Relaxed structures from a DFT study of N on O's site in amorphous In-Ga-Zn oxide (In:Ga:Zn = 4:2:3)

They can include metastable forms and reference structures, such as a clean host or a free molecule. Learned potentials proposed many of the starting structures, and made any amorphous part.

A periodic cell (Ga16In32NO95Zn24, charge +1), relaxed in r2SCAN:
168
Lattice="12.9054 0 0 0 12.9054 0 0 0 12.9054" pbc="T T T"
Zn 8.807 3.555 0.019
O 11.192 9.008 0.02
O 2.174 12.251 0.028
O 11.982 12.065 0.087
O 9.388 1.626 0.248
O 8.65 10.546 0.345
O 0.166 6.5 0.387
O 2.526 4.277 0.622
In 9.056 8.374 0.71
In 6.396 10.455 0.747
In 0.28 8.645 0.791
O 6.605 1.026 0.909
In 11.264 1.028 0.947
O 5.098 6.276 0.963
O 10.012 6.501 1.01
O 6.99 8.411 1.097
O 0.505 1.294 1.183
Zn 6.153 2.909 1.202
O 2.35 8.851 1.281
In 10.748 10.717 1.295
O 3.441 1.799 1.377
Ga 3.162 12.878 1.418
Zn 1.608 2.872 1.535
O 4.628 11.771 1.46
Zn 8.285 0.415 1.59
O 7.831 3.888 1.608
Zn 3.872 5.014 1.915
O 12.669 10.202 2.14
O 10.003 12.488 2.059
Zn 0.781 5.982 2.516
In 6.333 7 2.469
O 11.986 5.17 2.585
O 9.723 9.193 2.588
O 7.063 11.284 2.625
O 5.166 3.75 2.667
O 2.659 6.1 2.947
Zn 2.467 8.212 3.049
O 11.482 1.725 3.081
Ga 8.444 3.228 3.144
In 10.178 6.176 3.101
Ga 5.448 11.996 3.126
Zn 4.194 2.073 3.241
O 2.468 12.851 3.182
In 0.604 0.936 3.41
O 8.53 1.378 3.416
O 1.144 3.083 3.406
O 8.15 6.5 3.394
O 0.504 7.768 3.416
In 8.188 9.89 3.768
O 5.5 0.739 3.895
In 11.931 3.597 3.908
Ga 12.89 10.437 3.901
In 10.237 0.191 4.046
O 9.832 4.133 3.974
O 6.402 8.64 3.955
O 4.354 10.922 4.146
O 12.277 12.188 4.167
O 5.471 6.007 4.356
O 7.274 3.37 4.634
Zn 7.064 1.356 4.747
Ga 5.504 4.133 4.67
Ga 2.929 11.931 4.745
Zn 3.502 6.309 4.763
O 3.245 8.261 4.827
O 3.927 3.097 4.875
O 9.093 11.476 4.941
Ga 12.502 7.715 5.002
O 11.032 6.611 5.079
O 11.86 9.463 5.08
O 1.47 10.753 5.097
In 7.305 7.096 5.216
In 5.026 9.335 5.36
O 1.16 1.173 5.47
In 1.936 3.406 5.457
Zn 8.875 4.052 5.731
O 12.801 3.924 5.751
O 8.578 8.772 5.752
O 10.841 0.696 5.98
O 2.583 5.373 6.138
In 10.19 10.101 6.247
O 3.53 12.613 6.323
In 12.675 12.574 6.261
O 6.392 10.806 6.376
O 8.357 5.747 6.458
In 2.133 9.239 6.505
Zn 7.869 12.065 6.486
O 5.854 4.153 6.62
O 0.686 7.686 6.562
O 7.949 1.151 6.657
O 10.064 3.24 6.993
In 10.07 6.76 6.968
O 6.257 7.663 6.984
Zn 2.403 0.995 7.134
O 3.989 9.765 7.107
Ga 9.793 1.457 7.238
Zn 4.767 11.54 7.331
Ga 1.676 6.275 7.449
Zn 6.96 2.648 7.54
O 11.579 11.17 7.47
O 2.581 2.942 7.552
In 11.984 3.877 7.613
O 10.604 8.534 7.665
In 7.334 9.374 7.669
Zn 4.335 3.701 7.757
O 8.797 10.92 7.806
In 6.692 5.717 7.946
O 0.804 0.041 7.987
O 0.54 5.216 8.418
O 1.368 9.931 8.43
O 10.841 5.514 8.516
In 12.277 9.354 8.487
O 2.781 7.143 8.65
O 5.475 2.226 8.769
O 7.804 3.944 8.803
O 10.434 0.914 8.884
Zn 10.228 11.638 8.989
O 5.32 11.997 9.097
O 2.949 0.785 9.205
O 12.759 2.614 9.2
O 5.179 4.925 9.17
O 8.097 6.8 9.17
Zn 12.368 0.622 9.325
In 2.016 11.776 9.366
Ga 4.75 0.737 9.571
In 1.957 2.753 9.562
Ga 12.286 6.054 9.724
O 0.034 7.758 9.754
O 6.854 9.516 9.776
Zn 3.844 6.026 9.937
In 9.221 5.15 10.01
In 2.008 8.544 10.096
O 11.178 10.098 10.129
In 6.442 3.417 10.398
Ga 7.276 7.808 10.496
O 3.207 10.383 10.45
Zn 5.205 10.588 10.51
O 0.444 12.368 10.616
O 2.921 4.261 10.673
O 9.483 12.201 10.687
O 7.484 1.626 10.935
In 9.598 1.345 10.995
Ga 12.202 3.118 10.97
N 10.358 3.583 10.974
O 10.833 6.51 11.028
Zn 10.741 8.451 11.044
O 0.015 4.827 11.105
O 5.834 6.954 11.181
In 8.327 10.651 11.187
O 4.739 1.097 11.396
O 8.722 8.496 11.44
O 2.961 7.101 11.456
Zn 12.342 10.854 11.509
O 1.645 2.01 11.579
O 7.821 4.711 11.617
O 11.92 1.475 11.725
O 0.975 9.548 11.841
O 6.505 11.644 11.805
Ga 6.409 0.593 12.051
In 1.73 5.524 12.075
In 3.546 2.726 12.244
Ga 0.701 0.443 12.276
O 5.442 3.64 12.347
O 10.646 4.071 12.445
Zn 6.239 5.484 12.447
Zn 4.576 7.703 12.544
O 4.814 9.601 12.466
Ga 11.321 5.884 12.746
In 2.827 10.287 12.674

A periodic cell (Ga16In32NO95Zn24, charge +1), relaxed in HSE06:
168
Lattice="12.9054 0 0 0 12.9054 0 0 0 12.9054" pbc="T T T"
Zn 8.816 3.547 0.018
O 11.185 9.023 0.021
O 2.172 12.236 0.04
O 11.967 12.066 0.08
O 9.431 1.622 0.235
O 8.638 10.559 0.348
O 0.156 6.505 0.382
O 2.522 4.277 0.611
In 9.05 8.395 0.719
In 0.265 8.658 0.785
In 6.383 10.455 0.759
O 6.63 1.038 0.899
In 11.289 1.016 0.945
O 5.123 6.288 0.983
O 10.018 6.53 1.027
O 6.996 8.425 1.12
O 0.508 1.287 1.182
Zn 6.157 2.919 1.203
O 2.317 8.871 1.275
In 10.74 10.726 1.294
O 3.441 1.797 1.375
Ga 3.158 12.878 1.421
Zn 1.624 2.861 1.544
O 4.64 11.801 1.466
Zn 8.317 0.451 1.578
O 7.851 3.865 1.614
Zn 3.878 5.026 1.907
O 12.644 10.2 2.142
O 10.022 12.499 2.063
Zn 0.766 5.998 2.504
In 6.35 7.009 2.484
O 11.979 5.164 2.603
O 9.706 9.227 2.576
O 7.041 11.255 2.639
O 5.166 3.75 2.67
O 2.653 6.103 2.936
Zn 2.449 8.206 3.037
O 11.498 1.722 3.085
In 10.174 6.157 3.108
Ga 5.452 12.014 3.124
Ga 8.451 3.228 3.158
O 2.459 12.86 3.183
Zn 4.205 2.08 3.251
In 0.606 0.94 3.422
O 8.548 1.383 3.423
O 1.149 3.071 3.414
O 8.157 6.509 3.412
O 0.491 7.767 3.41
In 8.186 9.892 3.772
O 5.513 0.746 3.903
In 11.942 3.589 3.906
Ga 12.88 10.446 3.897
In 10.245 0.189 4.045
O 9.842 4.126 3.978
O 6.403 8.63 3.971
O 4.351 10.946 4.136
O 12.285 12.196 4.183
O 5.482 6.005 4.366
O 7.281 3.374 4.639
Zn 7.08 1.368 4.749
Ga 5.51 4.138 4.68
Ga 2.916 11.931 4.738
Zn 3.498 6.315 4.752
O 3.253 8.268 4.806
O 3.925 3.116 4.879
O 9.101 11.476 4.936
Ga 12.495 7.726 4.994
O 11.033 6.615 5.08
O 11.85 9.466 5.064
O 1.48 10.729 5.063
In 7.311 7.104 5.234
In 5.013 9.36 5.32
O 1.151 1.166 5.477
In 1.94 3.407 5.466
Zn 8.89 4.063 5.736
O 8.564 8.795 5.732
O 12.799 3.886 5.751
O 10.828 0.699 5.978
O 2.559 5.377 6.122
In 10.187 10.088 6.237
O 3.506 12.591 6.324
In 12.65 12.593 6.272
O 6.384 10.804 6.377
O 8.375 5.759 6.465
O 0.705 7.697 6.531
In 2.134 9.246 6.482
Zn 7.883 12.047 6.482
O 5.872 4.141 6.632
O 7.955 1.143 6.667
O 10.076 3.236 7.001
In 10.094 6.744 6.972
O 6.302 7.638 7.021
Zn 2.386 0.983 7.134
O 3.992 9.741 7.074
Ga 9.795 1.459 7.245
Zn 4.754 11.523 7.326
Ga 1.665 6.286 7.432
O 11.569 11.163 7.449
Zn 6.956 2.629 7.561
O 2.59 2.934 7.563
In 11.988 3.883 7.609
O 10.633 8.52 7.63
In 7.311 9.38 7.663
Zn 4.354 3.688 7.771
O 8.794 10.89 7.795
O 0.786 0.029 7.991
In 6.712 5.702 7.962
O 0.51 5.243 8.386
O 1.365 9.929 8.413
O 10.834 5.505 8.523
In 12.275 9.367 8.479
O 2.763 7.13 8.652
O 5.475 2.214 8.794
O 7.807 3.931 8.815
O 10.436 0.909 8.889
Zn 10.209 11.621 8.982
O 5.287 11.988 9.1
O 2.938 0.763 9.204
O 12.772 2.629 9.194
O 5.196 4.924 9.181
O 8.102 6.769 9.207
Zn 12.375 0.635 9.343
In 1.999 11.763 9.365
Ga 4.735 0.727 9.58
In 1.965 2.729 9.566
Ga 12.28 6.064 9.719
O 0.031 7.765 9.726
O 6.858 9.512 9.772
Zn 3.819 6 9.92
In 9.222 5.131 10.018
In 1.997 8.532 10.086
O 11.185 10.103 10.114
In 6.452 3.407 10.407
O 3.185 10.366 10.445
Ga 7.288 7.813 10.497
Zn 5.194 10.581 10.515
O 0.456 12.368 10.623
O 2.909 4.245 10.666
O 9.447 12.201 10.668
In 9.603 1.336 10.996
O 7.496 1.626 10.951
Ga 12.196 3.132 10.95
N 10.363 3.601 11.002
O 10.841 6.521 11.029
Zn 10.728 8.466 11.048
O 0.025 4.832 11.086
O 5.858 6.971 11.205
In 8.308 10.662 11.205
O 4.746 1.104 11.395
O 8.717 8.52 11.45
O 2.948 7.087 11.451
Zn 12.345 10.857 11.506
O 1.681 1.991 11.575
O 7.82 4.691 11.616
O 11.943 1.488 11.71
O 0.966 9.535 11.832
O 6.493 11.641 11.816
Ga 6.409 0.592 12.053
In 1.724 5.516 12.071
In 3.552 2.73 12.247
Ga 0.719 0.449 12.274
O 5.438 3.642 12.341
O 10.643 4.093 12.431
Zn 6.241 5.486 12.442
Zn 4.579 7.702 12.536
O 4.792 9.609 12.487
Ga 11.307 5.907 12.748
In 2.804 10.277 12.662

A periodic cell (Ga16In32NO95Zn24, net moment 1 μB), relaxed in r2SCAN:
168
Lattice="12.9054 0 0 0 12.9054 0 0 0 12.9054" pbc="T T T"
Zn 9.161 3.628 0.008
O 9.463 1.627 0.114
O 11.124 4.066 0.086
Ga 11.36 5.899 0.091
O 11.173 8.899 0.077
O 11.804 11.951 0.086
O 8.623 10.472 0.348
O 0.229 6.55 0.441
O 2.557 4.28 0.618
In 9.022 8.33 0.717
In 0.289 8.716 0.789
In 6.389 10.432 0.756
O 6.629 1.024 0.88
In 11.32 0.956 0.866
O 5.158 6.221 0.93
O 0.578 1.265 1.13
Zn 6.231 2.925 1.149
O 9.941 6.49 1.111
O 6.957 8.371 1.096
O 3.465 1.817 1.334
O 2.334 8.956 1.327
In 10.675 10.673 1.319
Ga 3.139 0 1.387
O 4.606 11.791 1.429
Zn 8.353 0.549 1.509
Zn 1.634 2.871 1.517
O 7.942 3.854 1.498
Zn 3.899 5.003 1.904
O 9.958 12.496 2.043
O 12.612 10.198 2.173
In 6.303 6.983 2.488
O 5.228 3.753 2.629
Zn 0.833 6.07 2.587
O 9.669 9.148 2.623
O 6.998 11.226 2.643
O 12.011 5.356 2.717
O 2.72 6.169 2.906
O 11.501 1.729 3.009
Ga 8.447 3.298 3.113
Zn 2.488 8.304 3.08
Ga 5.408 12.007 3.102
Zn 4.208 2.096 3.186
In 10.148 6.265 3.205
O 2.454 12.876 3.159
In 0.598 0.954 3.4
O 8.55 1.441 3.376
O 1.128 3.102 3.378
O 8.094 6.465 3.443
O 0.563 7.832 3.533
In 11.933 3.626 3.825
In 8.144 9.889 3.794
O 5.501 0.755 3.857
Ga 12.882 10.439 3.925
In 10.235 0.21 4.005
O 9.839 4.169 3.967
O 6.349 8.632 3.969
O 4.293 10.96 4.131
O 12.273 12.2 4.167
O 5.434 6 4.37
O 7.263 3.4 4.602
Zn 7.076 1.374 4.684
Ga 5.475 4.126 4.673
O 3.872 3.131 4.799
Zn 3.474 6.318 4.757
Ga 2.898 12.008 4.764
O 3.236 8.278 4.87
O 9.083 11.485 4.926
Ga 12.489 7.725 5.068
O 11.839 9.469 5.095
O 1.461 10.783 5.115
O 10.992 6.66 5.168
In 7.239 7.105 5.243
In 4.987 9.404 5.354
O 1.173 1.18 5.467
In 1.902 3.373 5.492
O 12.754 3.915 5.716
Zn 8.852 4.052 5.708
O 8.531 8.777 5.756
O 10.835 0.74 5.925
O 2.509 5.39 6.1
In 10.165 10.098 6.24
O 6.364 10.823 6.349
In 12.647 12.596 6.27
O 3.537 12.703 6.31
O 8.315 5.738 6.448
In 2.116 9.27 6.523
Zn 7.85 12.071 6.468
O 7.92 1.146 6.603
O 5.783 4.11 6.614
O 0.657 7.712 6.644
O 9.98 3.235 7.004
In 9.983 6.777 7.037
O 6.231 7.657 7.032
O 3.964 9.835 7.118
Ga 9.769 1.438 7.207
Zn 2.372 1.014 7.269
Zn 4.741 11.619 7.342
O 11.582 11.123 7.447
Zn 6.908 2.612 7.498
Ga 1.686 6.286 7.463
O 2.515 2.982 7.647
In 11.916 3.857 7.571
O 10.548 8.55 7.691
In 7.289 9.403 7.664
Zn 4.303 3.644 7.846
O 8.771 10.919 7.784
In 6.656 5.684 7.931
O 0.751 0.022 7.998
O 0.597 5.158 8.434
O 10.881 5.536 8.52
In 12.264 9.298 8.486
O 1.346 9.899 8.464
O 7.741 3.926 8.749
O 2.79 7.145 8.669
O 10.397 0.756 8.79
O 5.459 2.194 8.77
Zn 10.253 11.584 8.955
O 3.021 0.581 9.121
O 12.593 2.64 9.118
O 8.145 6.742 9.127
O 5.476 11.973 9.077
O 5.174 4.915 9.182
Zn 12.381 0.732 9.363
In 1.978 11.743 9.375
Ga 4.763 0.676 9.569
In 1.6 3.306 9.591
Ga 12.303 5.987 9.778
O 0.026 7.702 9.793
O 6.876 9.457 9.781
In 9.234 5.062 9.934
Zn 3.904 6.083 9.977
In 2.004 8.54 10.12
O 11.2 10.02 10.152
In 6.481 3.365 10.379
O 3.232 10.358 10.449
N 10.182 3.245 10.491
Ga 7.34 7.747 10.463
Zn 5.222 10.576 10.479
O 0.439 12.403 10.635
O 2.957 4.423 10.72
O 9.501 12.097 10.673
In 9.483 1.23 10.846
O 7.402 1.507 10.851
O 0.157 4.679 10.998
Zn 10.825 8.347 11.094
O 10.903 6.355 11.154
O 5.908 6.89 11.174
In 8.334 10.571 11.184
O 4.716 1.05 11.397
O 1.786 2.072 11.422
Ga 11.841 3.296 11.404
O 8.77 8.423 11.428
O 2.99 7.167 11.5
Zn 12.323 10.906 11.489
O 7.963 4.647 11.624
O 12.037 1.508 11.746
O 0.976 9.577 11.836
O 6.515 11.592 11.808
Ga 6.37 0.534 12.046
In 1.747 5.587 12.134
Ga 0.86 0.611 12.15
In 3.59 2.764 12.166
O 5.502 3.631 12.295
Zn 6.37 5.438 12.453
Zn 4.668 7.677 12.54
O 4.826 9.575 12.479
In 2.854 10.305 12.656
O 2.193 12.282 12.871

A periodic cell (Ga16In32NO95Zn24, net moment 1 μB), relaxed in HSE06:
168
Lattice="12.9054 0 0 0 12.9054 0 0 0 12.9054" pbc="T T T"
Zn 9.165 3.63 0.028
O 9.503 1.629 0.099
O 11.112 4.099 0.07
Ga 11.351 5.928 0.077
O 11.166 8.911 0.077
O 11.77 11.944 0.074
O 8.604 10.484 0.347
O 0.223 6.562 0.438
O 2.55 4.282 0.609
In 9.02 8.351 0.728
In 0.274 8.733 0.786
In 6.378 10.426 0.766
In 11.346 0.941 0.859
O 6.651 1.035 0.87
O 5.182 6.231 0.952
O 0.587 1.256 1.13
Zn 6.233 2.932 1.15
O 9.958 6.524 1.128
O 6.967 8.379 1.12
O 3.463 1.819 1.334
O 2.303 8.979 1.323
In 10.662 10.682 1.318
Ga 3.132 0.004 1.392
O 4.612 11.822 1.433
Zn 8.384 0.584 1.495
Zn 1.649 2.862 1.533
O 7.952 3.839 1.518
Zn 3.904 5.014 1.897
O 9.978 12.511 2.045
O 12.588 10.2 2.175
In 6.326 6.986 2.502
O 5.224 3.751 2.634
Zn 0.818 6.079 2.573
O 9.654 9.193 2.609
O 12.009 5.33 2.735
O 6.975 11.196 2.652
O 2.713 6.17 2.901
O 11.52 1.725 3.015
Ga 8.451 3.291 3.131
Zn 2.471 8.293 3.069
Ga 5.412 12.022 3.096
Zn 4.22 2.099 3.198
In 10.151 6.227 3.207
O 2.445 12.882 3.163
In 0.601 0.957 3.419
O 8.564 1.441 3.384
O 1.135 3.089 3.391
O 8.109 6.477 3.46
O 0.547 7.828 3.52
In 11.945 3.611 3.837
In 8.142 9.89 3.797
O 5.513 0.758 3.862
Ga 12.871 10.447 3.921
In 10.242 0.207 4.002
O 9.847 4.155 3.975
O 6.354 8.62 3.986
O 4.296 10.973 4.117
O 12.283 12.207 4.188
O 5.448 5.997 4.378
O 7.267 3.4 4.61
Zn 7.09 1.378 4.688
Ga 5.48 4.13 4.684
Zn 3.473 6.32 4.75
O 3.872 3.147 4.807
Ga 2.89 11.994 4.753
O 3.246 8.28 4.853
O 9.089 11.483 4.922
Ga 12.485 7.733 5.057
O 11.832 9.469 5.082
O 1.474 10.75 5.079
O 10.996 6.662 5.16
In 7.249 7.11 5.258
In 4.978 9.422 5.319
O 1.155 1.188 5.483
In 1.906 3.375 5.504
O 12.756 3.897 5.723
Zn 8.861 4.06 5.717
O 8.524 8.791 5.742
O 10.819 0.741 5.92
O 2.502 5.389 6.097
In 10.162 10.084 6.231
In 12.62 12.617 6.282
O 3.518 12.682 6.301
O 6.357 10.814 6.353
O 8.334 5.748 6.46
In 2.117 9.268 6.503
Zn 7.861 12.05 6.465
O 7.923 1.135 6.614
O 5.801 4.103 6.625
O 0.676 7.712 6.612
O 9.992 3.228 7.008
In 10.013 6.761 7.03
O 6.275 7.631 7.062
O 3.964 9.813 7.085
Ga 9.768 1.437 7.211
Zn 2.358 0.999 7.268
Zn 4.726 11.603 7.341
O 11.571 11.116 7.425
Zn 6.9 2.593 7.518
Ga 1.679 6.29 7.453
In 11.92 3.856 7.572
O 2.525 2.978 7.66
O 10.578 8.533 7.659
In 7.272 9.402 7.659
O 8.768 10.887 7.774
Zn 4.318 3.642 7.857
In 6.675 5.67 7.946
O 0.734 0.004 7.999
O 0.587 5.168 8.425
O 1.343 9.894 8.447
O 10.877 5.526 8.521
In 12.26 9.313 8.481
O 2.776 7.14 8.669
O 10.399 0.75 8.79
O 5.456 2.188 8.793
O 7.741 3.912 8.762
Zn 10.234 11.575 8.945
O 3.022 0.533 9.102
O 12.614 2.648 9.1
O 5.461 11.969 9.079
O 5.188 4.919 9.19
O 8.147 6.714 9.163
Zn 12.389 0.747 9.368
In 1.959 11.726 9.374
Ga 4.75 0.668 9.575
In 1.599 3.32 9.585
Ga 12.298 5.997 9.772
O 0.027 7.706 9.761
O 6.879 9.454 9.775
In 9.232 5.042 9.938
Zn 3.886 6.073 9.963
In 1.993 8.531 10.113
O 11.207 10.032 10.137
In 6.487 3.354 10.388
O 3.213 10.341 10.448
N 10.192 3.229 10.478
Ga 7.348 7.754 10.465
Zn 5.21 10.576 10.478
O 9.455 12.099 10.648
O 0.451 12.412 10.642
O 2.941 4.429 10.717
In 9.472 1.224 10.844
O 7.403 1.506 10.866
O 0.151 4.691 10.995
O 10.905 6.373 11.145
Zn 10.804 8.369 11.096
O 5.924 6.909 11.194
In 8.309 10.583 11.198
O 4.717 1.062 11.395
O 1.818 2.072 11.398
Ga 11.839 3.309 11.417
O 8.761 8.447 11.439
O 2.974 7.162 11.499
Zn 12.332 10.913 11.487
O 7.967 4.626 11.621
O 12.072 1.53 11.755
O 0.969 9.57 11.83
O 6.495 11.588 11.819
Ga 6.359 0.531 12.051
Ga 0.889 0.63 12.142
In 1.739 5.587 12.133
In 3.593 2.776 12.168
O 5.498 3.635 12.287
Zn 6.37 5.442 12.442
Zn 4.664 7.676 12.539
O 4.804 9.579 12.508
In 2.834 10.299 12.649
O 2.198 12.276 12.874

A periodic cell (Ga16In32NO95Zn24, charge -1), relaxed in r2SCAN:
168
Lattice="12.9054 0 0 0 12.9054 0 0 0 12.9054" pbc="T T T"
O 11.777 11.887 0.094
O 9.458 1.505 0.2
O 11.195 8.82 0.163
Ga 11.54 5.814 0.285
O 12.065 4.001 0.413
O 8.686 10.364 0.355
O 0.365 6.617 0.531
O 2.441 4.231 0.639
In 9.032 8.193 0.692
In 6.44 10.398 0.722
In 0.345 8.759 0.803
In 11.309 0.875 0.876
O 6.626 0.959 0.901
O 5.04 6.256 0.93
O 0.531 1.297 1.086
Zn 6.154 2.855 1.145
O 9.966 6.336 1.104
O 6.96 8.317 1.079
O 3.655 1.774 1.292
Zn 0.856 3.266 1.282
O 2.382 9.038 1.349
In 10.674 10.59 1.34
Ga 3.179 0.026 1.363
O 7.92 3.777 1.385
O 4.591 11.732 1.399
Zn 8.356 0.484 1.54
Zn 3.796 4.955 1.898
O 9.963 12.392 2.102
O 12.608 10.203 2.201
In 6.243 6.964 2.485
O 5.214 3.8 2.617
Zn 0.849 6.162 2.645
O 7.018 11.204 2.611
O 9.653 8.932 2.665
O 11.997 5.521 2.797
O 2.733 6.217 2.926
O 11.494 1.753 3.016
Ga 8.462 3.306 3.018
Ga 5.427 12.021 3.045
O 2.475 0.025 3.142
Zn 2.518 8.361 3.096
Zn 4.147 2.12 3.155
In 10.11 6.424 3.237
In 0.639 1.059 3.346
O 1.035 3.209 3.276
O 8.579 1.451 3.361
O 8.036 6.438 3.439
O 0.594 7.922 3.606
O 5.502 0.769 3.813
In 11.881 3.703 3.807
In 8.154 9.857 3.779
O 9.812 4.228 3.889
Ga 0 10.475 3.945
In 10.262 0.222 4.01
O 6.327 8.641 3.959
O 4.312 10.996 4.109
O 12.324 12.251 4.171
O 5.42 6.013 4.385
O 7.263 3.421 4.515
Zn 7.076 1.405 4.63
Ga 5.467 4.128 4.63
Ga 2.92 12.047 4.737
O 3.834 3.158 4.763
Zn 3.479 6.35 4.771
O 3.25 8.31 4.89
O 9.086 11.471 4.898
Ga 12.464 7.766 5.106
O 11.839 9.527 5.12
O 1.49 10.817 5.115
O 10.952 6.723 5.233
In 7.214 7.121 5.246
O 1.167 1.272 5.439
In 4.983 9.45 5.351
In 1.87 3.425 5.465
Zn 8.829 4.083 5.625
O 12.736 3.991 5.686
O 8.505 8.802 5.756
O 10.807 0.719 5.949
O 2.51 5.418 6.104
In 10.155 10.118 6.255
In 12.653 12.645 6.261
O 3.543 12.749 6.287
O 8.309 5.746 6.43
O 6.35 10.846 6.351
Zn 7.844 12.089 6.414
In 2.1 9.299 6.534
O 7.917 1.164 6.565
O 5.799 4.075 6.578
O 0.658 7.743 6.655
O 9.99 3.286 6.915
In 9.946 6.768 7.133
O 6.243 7.656 7.058
O 3.946 9.881 7.119
Ga 9.749 1.503 7.189
Zn 2.371 1.053 7.257
Zn 4.728 11.661 7.346
Zn 6.899 2.587 7.5
Ga 1.684 6.321 7.462
O 11.554 11.166 7.499
O 2.512 3.01 7.632
In 11.916 3.893 7.55
O 10.532 8.57 7.696
In 7.28 9.428 7.665
Zn 4.304 3.645 7.81
O 8.754 10.963 7.758
In 6.69 5.65 7.924
O 0.756 0.044 7.983
O 0.574 5.206 8.402
O 1.301 9.91 8.479
O 10.857 5.516 8.6
In 12.2 9.346 8.565
O 7.761 3.871 8.746
O 2.789 7.171 8.674
O 10.367 0.876 8.798
O 5.448 2.182 8.771
Zn 10.199 11.72 8.902
O 12.621 2.652 9.033
O 3.044 0.557 9.086
O 5.167 4.913 9.132
O 8.183 6.695 9.123
O 5.499 11.963 9.078
Zn 12.39 0.78 9.382
In 1.979 11.745 9.36
Ga 4.77 0.66 9.586
In 1.597 3.357 9.581
Ga 12.308 5.973 9.822
O 12.899 7.715 9.814
O 6.95 9.441 9.784
In 9.222 4.969 9.998
Zn 3.938 6.117 9.973
In 1.99 8.556 10.124
O 11.108 9.96 10.256
In 6.409 3.379 10.38
O 3.247 10.37 10.439
Ga 7.337 7.695 10.452
Zn 5.28 10.57 10.488
O 9.496 12.151 10.639
O 0.433 12.383 10.618
O 2.99 4.438 10.722
In 9.551 1.307 10.886
O 7.436 1.582 10.922
O 0.225 4.641 10.924
N 10.082 3.399 11.063
O 5.793 6.954 11.09
Zn 10.903 8.243 11.186
In 8.476 10.518 11.175
O 11.052 6.281 11.329
O 4.737 1.004 11.406
O 1.77 2.06 11.375
O 8.786 8.326 11.434
O 7.703 4.779 11.524
O 2.957 7.197 11.501
Zn 12.31 10.903 11.476
Ga 11.876 3.322 11.553
O 12.013 1.471 11.671
O 0.99 9.608 11.843
O 6.624 11.569 11.8
Ga 6.412 0.516 12.044
Ga 0.848 0.616 12.129
In 1.767 5.583 12.123
In 3.521 2.715 12.249
O 5.411 3.608 12.32
Zn 6.169 5.464 12.429
O 4.858 9.603 12.436
Zn 4.612 7.72 12.532
In 2.891 10.356 12.645
Zn 8.945 3.53 12.695
O 2.182 12.312 12.874
